Relaxed structures from a DFT study of V on Si's site at the 90° Shockley partial in Si (Fd-3m)

They can include metastable forms and reference structures, such as a clean host or a free molecule. Learned potentials proposed many of the starting structures, and made any amorphous part.

The defect in the dipole's cell (Si575V, net moment 1 μB), relaxed in r2SCAN:
576
Lattice="18.8602 -18.9094 0.0129 21.0645 18.9094 -0.0214 0 0 15.3992" pbc="T T T"
Si 19.642 -16.15 0.016
Si 21.829 -15.346 0.019
Si 15.069 -13.002 0.011
Si 21.739 -12.989 0.015
Si 17.29 -12.206 0.015
Si 23.923 -12.158 0.016
Si 10.547 -9.876 0.012
Si 17.258 -9.841 0.013
Si 23.899 -9.816 0.014
Si 19.484 -9.056 0.014
Si 19.511 -6.697 0.016
Si 26.124 -6.695 0.014
Si 8.26 -5.886 0.008
Si 15.066 -5.898 0.007
Si 21.738 -5.909 0.016
Si 28.346 -5.95 0.048
Si 21.809 -3.552 0.03
Si 34.845 -3.639 0.005
Si 15.161 -3.53 0.006
Si 3.685 -2.757 0.017
Si 17.435 -2.758 0.007
Si 24.031 -2.762 0.035
Si 17.733 -0.408 0.012
Si 1.084 0.397 0.027
Si 20.257 2.745 0.004
Si 34.014 2.698 0.008
Si 7.341 2.797 0.002
Si 13.741 2.901 0.018
Si 29.333 3.397 0.022
Si 22.508 3.539 0
Si 36.223 3.543 0
Si 15.952 3.606 0.007
Si 29.361 5.803 0.008
Si 16.015 5.941 0.011
Si 22.617 5.897 -0.001
Si 31.605 6.629 -0.007
Si 18.226 6.71 0.002
Si 24.863 6.671 -0.003
Si 24.895 9.039 -0.002
Si 11.637 9.088 -0.011
Si 18.25 9.056 0.005
Si 13.853 9.821 0.032
Si 20.458 9.847 -0.004
Si 27.13 9.822 0.009
Si 20.427 12.203 -0.005
Si 27.106 12.199 -0.002
Si 16.032 12.936 -0.005
Si 22.635 12.995 -0.009
Si 22.542 15.354 -0.011
Si 18.132 16.135 -0.004
Si 3.351 -0.397 0.079
Si 7.63 0.433 0.071
Si 13.839 12.151 0.069
Si 28.401 -3.613 0.183
Si 30.601 -2.852 0.17
Si 13.345 0.618 0.264
Si 31.133 -0.613 0.655
Si 11.132 0.623 1.256
Si 33.34 -0.609 1.655
Si 11.716 -3.425 1.806
Si 10.576 2.875 1.761
Si 16.324 -16.148 1.938
Si 18.525 -15.346 1.942
Si 18.422 -12.989 1.938
Si 25.024 -12.956 1.927
Si 13.895 -12.26 1.935
Si 20.629 -12.198 1.938
Si 13.89 -9.867 1.929
Si 20.596 -9.843 1.936
Si 27.186 -9.816 1.916
Si 16.13 -9.065 1.94
Si 29.407 -9.099 1.941
Si 9.43 -9.049 1.938
Si 22.804 -9.043 1.94
Si 16.161 -6.689 1.943
Si 22.829 -6.694 1.94
Si 9.435 -6.642 1.928
Si 18.407 -5.91 1.942
Si 25.045 -5.914 1.939
Si 11.685 -5.826 1.869
Si 25.128 -3.564 1.943
Si 4.839 -3.536 1.946
Si 18.498 -3.546 1.95
Si 33.757 -2.897 1.93
Si 20.742 -2.753 1.948
Si 14.051 -2.699 1.91
Si 21.039 -0.404 1.91
Si 27.609 -0.443 1.867
Si 23.314 0.382 1.854
Si 37.707 0.401 1.907
Si 23.619 2.73 1.909
Si 4.076 2.762 1.934
Si 16.964 2.755 1.936
Si 32.731 3.378 1.924
Si 19.19 3.545 1.93
Si 25.92 3.457 1.886
Si 6.227 3.611 1.907
Si 12.709 3.741 1.922
Si 25.992 5.844 1.901
Si 32.719 5.794 1.916
Si 19.296 5.9 1.927
Si 12.73 6.05 1.932
Si 28.252 6.612 1.947
Si 14.95 6.737 1.937
Si 21.521 6.695 1.922
Si 8.341 6.772 1.868
Si 28.268 9.016 1.93
Si 21.558 9.055 1.923
Si 17.157 9.845 1.931
Si 23.782 9.845 1.918
Si 17.126 12.187 1.932
Si 23.759 12.21 1.918
Si 19.317 12.986 1.923
Si 25.983 13.006 1.923
Si 19.23 15.337 1.92
Si 21.411 16.143 1.917
Si 21.082 18.501 1.922
Si 29.403 -6.783 1.96
Si 31.596 -6.018 2.027
Si 7.061 -2.704 1.955
Si 14.523 -0.369 2.01
Si 4.481 0.415 2
Si 16.742 0.401 1.959
Si 30.382 2.637 2.019
Si 14.957 9.063 1.951
Si 31.584 -3.694 2.096
Si 27.344 -2.789 2.055
Si 6.794 -0.337 2.107
Si 29.803 0.333 2.313
Si 11.231 -0.337 3.463
Si 34.254 0.334 3.671
Si 26.502 0.371 3.75
Si 9.467 3.689 3.698
Si 26.089 -9.068 3.849
Si 12.775 -9.035 3.846
Si 12.79 -6.634 3.825
Si 10.658 -2.646 3.754
Si 24.286 -0.407 3.817
Si 36.568 -0.419 3.779
Si 1.103 0.404 3.842
Si 33.987 2.7 3.823
Si 13.68 2.794 3.831
Si 22.521 3.538 3.834
Si 36.21 3.529 3.832
Si 22.629 5.901 3.839
Si 9.449 6.014 3.771
Si 31.607 6.628 3.849
Si 24.876 6.678 3.822
Si 24.912 9.055 3.832
Si 20.449 9.835 3.849
Si 27.153 9.852 3.847
Si 20.421 12.191 3.847
Si 27.149 12.247 3.842
Si 22.627 12.983 3.843
Si 22.533 15.34 3.838
Si 18.117 16.144 3.836
Si 19.648 -16.146 3.867
Si 21.833 -15.341 3.871
Si 15.064 -13.014 3.856
Si 21.734 -12.991 3.864
Si 17.287 -12.215 3.861
Si 23.926 -12.192 3.862
Si 10.547 -9.876 3.86
Si 17.261 -9.85 3.86
Si 23.889 -9.849 3.862
Si 19.486 -9.062 3.861
Si 19.517 -6.702 3.861
Si 26.09 -6.742 3.864
Si 28.307 -6.046 3.879
Si 15.05 -5.87 3.866
Si 21.741 -5.906 3.863
Si 8.323 -5.806 3.861
Si 28.333 -3.743 3.925
Si 21.838 -3.551 3.86
Si 34.826 -3.613 3.88
Si 15.116 -3.492 3.874
Si 8.311 -3.389 3.853
Si 3.665 -2.766 3.862
Si 24.064 -2.761 3.859
Si 17.406 -2.742 3.873
Si 3.337 -0.406 3.868
Si 17.716 -0.393 3.92
Si 13.426 0.434 3.903
Si 19.988 0.397 3.867
Si 20.269 2.748 3.85
Si 26.981 2.696 3.862
Si 7.294 2.896 3.859
Si 15.9 3.552 3.857
Si 29.355 5.813 3.907
Si 15.993 5.902 3.86
Si 18.208 6.685 3.852
Si 11.642 6.777 3.86
Si 18.241 9.035 3.851
Si 11.639 9.095 3.874
Si 13.859 9.814 3.882
Si 13.846 12.136 3.915
Si 16.024 12.954 3.864
Si 30.468 -2.875 4.026
Si 29.321 3.414 3.967
Si 7.704 0.606 4.125
Si 29.904 -0.624 4.519
Si 9.907 0.613 5.127
Si 27.685 -0.611 5.495
Si 10.443 2.858 5.632
Si 11.706 -3.434 5.74
Si 33.417 -0.434 5.705
Si 37.699 0.394 5.699
Si 8.356 6.755 5.722
Si 21.105 18.509 5.739
Si 16.301 -16.156 5.783
Si 18.509 -15.357 5.791
Si 18.413 -12.998 5.79
Si 25.023 -12.94 5.801
Si 13.94 -12.21 5.781
Si 20.622 -12.206 5.791
Si 20.587 -9.851 5.79
Si 13.914 -9.833 5.769
Si 27.194 -9.821 5.772
Si 9.43 -9.051 5.786
Si 22.795 -9.057 5.786
Si 29.4 -9.058 5.811
Si 16.149 -9.049 5.783
Si 16.178 -6.681 5.78
Si 22.816 -6.71 5.789
Si 29.395 -6.738 5.829
Si 9.434 -6.649 5.784
Si 31.603 -6.005 5.846
Si 18.423 -5.906 5.785
Si 25.027 -5.939 5.789
Si 11.679 -5.832 5.763
Si 4.824 -3.554 5.779
Si 25.086 -3.604 5.789
Si 18.523 -3.547 5.782
Si 27.296 -2.888 5.801
Si 33.714 -2.796 5.782
Si 7.03 -2.708 5.771
Si 14.01 -2.692 5.821
Si 20.77 -2.749 5.783
Si 21.054 -0.4 5.784
Si 4.319 0.409 5.821
Si 16.585 0.408 5.846
Si 23.29 0.408 5.761
Si 16.952 2.75 5.785
Si 4.08 2.774 5.784
Si 23.595 2.757 5.771
Si 19.188 3.538 5.774
Si 25.863 3.548 5.754
Si 32.858 3.502 5.78
Si 6.236 3.634 5.803
Si 12.655 3.596 5.762
Si 12.698 5.943 5.777
Si 19.296 5.896 5.775
Si 25.967 5.906 5.761
Si 32.784 5.876 5.77
Si 14.916 6.691 5.785
Si 21.525 6.685 5.768
Si 28.229 6.659 5.801
Si 14.941 9.028 5.799
Si 21.559 9.045 5.77
Si 28.259 9.045 5.782
Si 17.148 9.813 5.776
Si 23.785 9.827 5.765
Si 17.128 12.154 5.772
Si 23.756 12.193 5.764
Si 19.313 12.985 5.768
Si 25.976 12.99 5.767
Si 19.234 15.342 5.757
Si 21.418 16.146 5.761
Si 31.589 -3.683 5.892
Si 6.528 -0.372 5.884
Si 14.26 -0.329 5.948
Si 30.635 2.672 5.878
Si 31.231 0.363 6.161
Si 9.813 -0.37 7.311
Si 26.751 0.386 7.472
Si 10.406 -2.679 7.598
Si 24.444 -0.401 7.623
Si 34.518 0.367 7.595
Si 27.015 2.726 7.633
Si 9.464 3.686 7.592
Si 19.643 -16.149 7.717
Si 21.83 -15.345 7.72
Si 15.072 -12.999 7.712
Si 21.74 -12.987 7.716
Si 17.293 -12.202 7.716
Si 23.924 -12.154 7.717
Si 10.549 -9.868 7.713
Si 17.263 -9.836 7.714
Si 23.902 -9.811 7.715
Si 12.784 -9.055 7.696
Si 19.489 -9.05 7.715
Si 26.109 -9.025 7.697
Si 12.812 -6.668 7.675
Si 19.521 -6.689 7.716
Si 26.131 -6.685 7.715
Si 8.26 -5.885 7.708
Si 15.067 -5.896 7.706
Si 21.749 -5.897 7.716
Si 34.844 -3.638 7.664
Si 8.186 -3.51 7.699
Si 15.162 -3.529 7.706
Si 21.844 -3.538 7.71
Si 3.685 -2.757 7.718
Si 17.436 -2.756 7.707
Si 24.076 -2.744 7.704
Si 17.734 -0.407 7.713
Si 36.729 -0.413 7.657
Si 1.084 0.397 7.727
Si 19.973 0.398 7.692
Si 20.258 2.747 7.704
Si 34.017 2.701 7.708
Si 7.34 2.797 7.704
Si 13.742 2.901 7.721
Si 29.333 3.425 7.735
Si 22.508 3.542 7.7
Si 36.226 3.546 7.701
Si 15.953 3.607 7.708
Si 29.364 5.823 7.714
Si 16.016 5.941 7.712
Si 22.617 5.9 7.699
Si 9.44 6.011 7.651
Si 31.609 6.639 7.694
Si 18.227 6.709 7.702
Si 24.862 6.675 7.699
Si 11.64 6.767 7.699
Si 24.894 9.041 7.699
Si 11.633 9.096 7.722
Si 18.251 9.055 7.705
Si 13.853 9.814 7.723
Si 20.46 9.846 7.696
Si 27.13 9.824 7.709
Si 13.838 12.14 7.748
Si 20.428 12.202 7.694
Si 27.105 12.2 7.698
Si 16.029 12.936 7.687
Si 22.636 12.991 7.691
Si 22.543 15.352 7.69
Si 18.131 16.134 7.678
Si 28.343 -5.914 7.751
Si 28.375 -3.572 7.755
Si 30.595 -2.861 7.842
Si 3.35 -0.397 7.78
Si 7.629 0.433 7.772
Si 13.346 0.618 7.965
Si 31.137 -0.623 8.343
Si 11.132 0.622 8.957
Si 33.339 -0.614 9.352
Si 11.717 -3.424 9.506
Si 27.567 -0.386 9.492
Si 10.577 2.874 9.463
Si 16.327 -16.148 9.638
Si 18.527 -15.344 9.642
Si 18.425 -12.987 9.639
Si 25.028 -12.946 9.628
Si 13.895 -12.261 9.635
Si 20.633 -12.193 9.639
Si 13.891 -9.867 9.628
Si 20.603 -9.836 9.637
Si 27.191 -9.795 9.623
Si 16.13 -9.064 9.639
Si 9.431 -9.046 9.64
Si 22.811 -9.03 9.641
Si 16.163 -6.687 9.642
Si 22.846 -6.681 9.639
Si 9.435 -6.64 9.629
Si 18.41 -5.908 9.64
Si 25.062 -5.89 9.643
Si 11.685 -5.825 9.569
Si 4.837 -3.536 9.647
Si 18.512 -3.544 9.642
Si 25.146 -3.542 9.625
Si 33.798 -2.896 9.603
Si 20.762 -2.753 9.633
Si 14.053 -2.699 9.61
Si 27.344 -2.716 9.642
Si 21.042 -0.402 9.61
Si 23.314 0.388 9.554
Si 37.71 0.4 9.61
Si 23.619 2.737 9.612
Si 4.079 2.766 9.634
Si 16.965 2.756 9.637
Si 32.729 3.374 9.624
Si 19.192 3.545 9.632
Si 25.914 3.484 9.602
Si 6.229 3.619 9.608
Si 12.709 3.74 9.625
Si 32.719 5.791 9.615
Si 19.298 5.9 9.628
Si 25.987 5.861 9.613
Si 12.731 6.049 9.639
Si 14.95 6.741 9.638
Si 21.522 6.695 9.625
Si 8.344 6.788 9.571
Si 28.267 9.022 9.633
Si 14.955 9.068 9.65
Si 21.558 9.055 9.624
Si 17.156 9.845 9.629
Si 23.783 9.842 9.622
Si 17.124 12.187 9.626
Si 23.759 12.207 9.621
Si 19.316 12.986 9.62
Si 25.982 13.006 9.624
Si 19.221 15.336 9.612
Si 21.405 16.142 9.614
Si 21.084 18.502 9.624
Si 29.393 -9.026 9.659
Si 29.364 -6.689 9.712
Si 31.6 -6.056 9.709
Si 31.653 -3.748 9.699
Si 7.059 -2.704 9.656
Si 14.526 -0.37 9.711
Si 4.481 0.418 9.7
Si 16.744 0.401 9.661
Si 30.38 2.622 9.722
Si 28.25 6.621 9.652
Si 6.794 -0.337 9.807
Si 29.775 0.314 9.975
Si 11.231 -0.338 11.163
Si 34.248 0.322 11.372
Si 26.51 0.361 11.427
Si 9.468 3.693 11.398
Si 12.774 -9.037 11.545
Si 26.117 -8.998 11.549
Si 12.79 -6.635 11.524
Si 24.068 -2.758 11.542
Si 10.658 -2.647 11.454
Si 24.29 -0.408 11.516
Si 36.566 -0.423 11.48
Si 1.106 0.408 11.543
Si 33.986 2.689 11.52
Si 13.682 2.789 11.53
Si 22.523 3.536 11.54
Si 36.208 3.525 11.531
Si 22.629 5.9 11.544
Si 9.45 6.019 11.469
Si 31.606 6.624 11.549
Si 24.877 6.675 11.538
Si 24.912 9.053 11.541
Si 20.448 9.836 11.549
Si 20.418 12.192 11.546
Si 27.148 12.247 11.544
Si 22.625 12.983 11.543
Si 22.526 15.34 11.538
Si 18.116 16.142 11.535
Si 19.654 -16.14 11.567
Si 21.84 -15.331 11.57
Si 15.062 -13.018 11.555
Si 21.745 -12.977 11.563
Si 17.286 -12.217 11.56
Si 23.939 -12.165 11.56
Si 10.546 -9.879 11.56
Si 17.26 -9.851 11.559
Si 23.916 -9.814 11.561
Si 19.485 -9.062 11.56
Si 19.518 -6.702 11.559
Si 26.173 -6.651 11.561
Si 15.051 -5.871 11.565
Si 21.743 -5.906 11.559
Si 8.323 -5.806 11.562
Si 28.335 -5.701 11.6
Si 21.842 -3.55 11.555
Si 34.827 -3.62 11.576
Si 15.122 -3.493 11.571
Si 8.311 -3.389 11.553
Si 3.66 -2.766 11.562
Si 17.415 -2.744 11.568
Si 3.338 -0.404 11.569
Si 17.719 -0.394 11.621
Si 13.428 0.43 11.602
Si 19.991 0.394 11.569
Si 20.271 2.746 11.552
Si 26.983 2.685 11.567
Si 7.296 2.899 11.558
Si 15.9 3.555 11.558
Si 29.355 5.809 11.606
Si 15.993 5.906 11.561
Si 18.209 6.687 11.552
Si 11.639 6.793 11.558
Si 18.24 9.037 11.55
Si 11.631 9.117 11.57
Si 13.857 9.817 11.584
Si 27.151 9.853 11.55
Si 13.848 12.138 11.616
Si 16.027 12.95 11.562
Si 30.711 -2.982 11.69
Si 29.319 3.407 11.664
V 28.384 -3.196 11.764
Si 7.704 0.608 11.823
Si 29.889 -0.76 12.132
Si 9.907 0.613 12.825
Si 27.673 -0.761 13.112
Si 10.444 2.858 13.329
Si 11.707 -3.435 13.439
Si 33.397 -0.45 13.403
Si 37.697 0.392 13.399
Si 8.359 6.769 13.417
Si 21.105 18.51 13.439
Si 16.3 -16.159 13.482
Si 18.507 -15.359 13.49
Si 18.411 -13.001 13.488
Si 25.027 -12.931 13.498
Si 13.932 -12.221 13.48
Si 20.62 -12.21 13.489
Si 20.583 -9.857 13.488
Si 13.909 -9.842 13.468
Si 27.201 -9.804 13.462
Si 9.429 -9.054 13.486
Si 16.145 -9.054 13.481
Si 22.79 -9.067 13.484
Si 29.395 -9.01 13.495
Si 9.433 -6.651 13.483
Si 16.176 -6.685 13.479
Si 22.803 -6.727 13.487
Si 29.377 -6.674 13.479
Si 25.014 -5.974 13.479
Si 18.421 -5.909 13.483
Si 11.679 -5.834 13.462
Si 24.97 -3.65 13.507
Si 4.822 -3.553 13.478
Si 18.523 -3.55 13.481
Si 20.772 -2.754 13.483
Si 33.758 -2.798 13.505
Si 7.029 -2.707 13.47
Si 14.013 -2.694 13.519
Si 21.058 -0.406 13.487
Si 4.32 0.412 13.52
Si 16.585 0.407 13.545
Si 23.297 0.397 13.464
Si 16.952 2.749 13.484
Si 23.598 2.746 13.475
Si 4.083 2.778 13.482
Si 19.188 3.538 13.474
Si 25.874 3.511 13.47
Si 32.847 3.477 13.476
Si 6.238 3.64 13.501
Si 12.656 3.594 13.456
Si 12.699 5.941 13.465
Si 19.295 5.897 13.475
Si 25.974 5.88 13.473
Si 32.775 5.858 13.469
Si 14.915 6.697 13.486
Si 21.523 6.685 13.469
Si 28.229 6.652 13.501
Si 14.939 9.035 13.503
Si 21.557 9.046 13.471
Si 28.259 9.04 13.482
Si 17.147 9.815 13.477
Si 23.783 9.829 13.467
Si 17.127 12.156 13.474
Si 23.754 12.196 13.465
Si 19.312 12.985 13.47
Si 25.975 12.991 13.467
Si 19.224 15.342 13.464
Si 21.41 16.147 13.462
Si 31.607 -6.02 13.559
Si 6.528 -0.371 13.582
Si 14.261 -0.331 13.647
Si 30.623 2.625 13.558
Si 31.651 -3.703 13.662
Si 27.158 -3.015 13.741
Si 31.175 0.289 13.827
Si 9.813 -0.369 15.009
Si 26.783 0.238 15.182
Si 10.407 -2.679 15.295
Si 24.44 -0.434 15.326
Si 34.506 0.364 15.287
Si 27.032 2.63 15.331
Si 9.464 3.686 15.288
Si 9.441 6.011 15.343
Si 12.782 -9.059 15.395
Si 26.107 -9.034 15.393
Si 12.811 -6.671 15.374
Si 8.186 -3.511 15.396
Si 36.721 -0.414 15.355
Si 19.972 0.396 15.391
Si 11.642 6.761 15.382
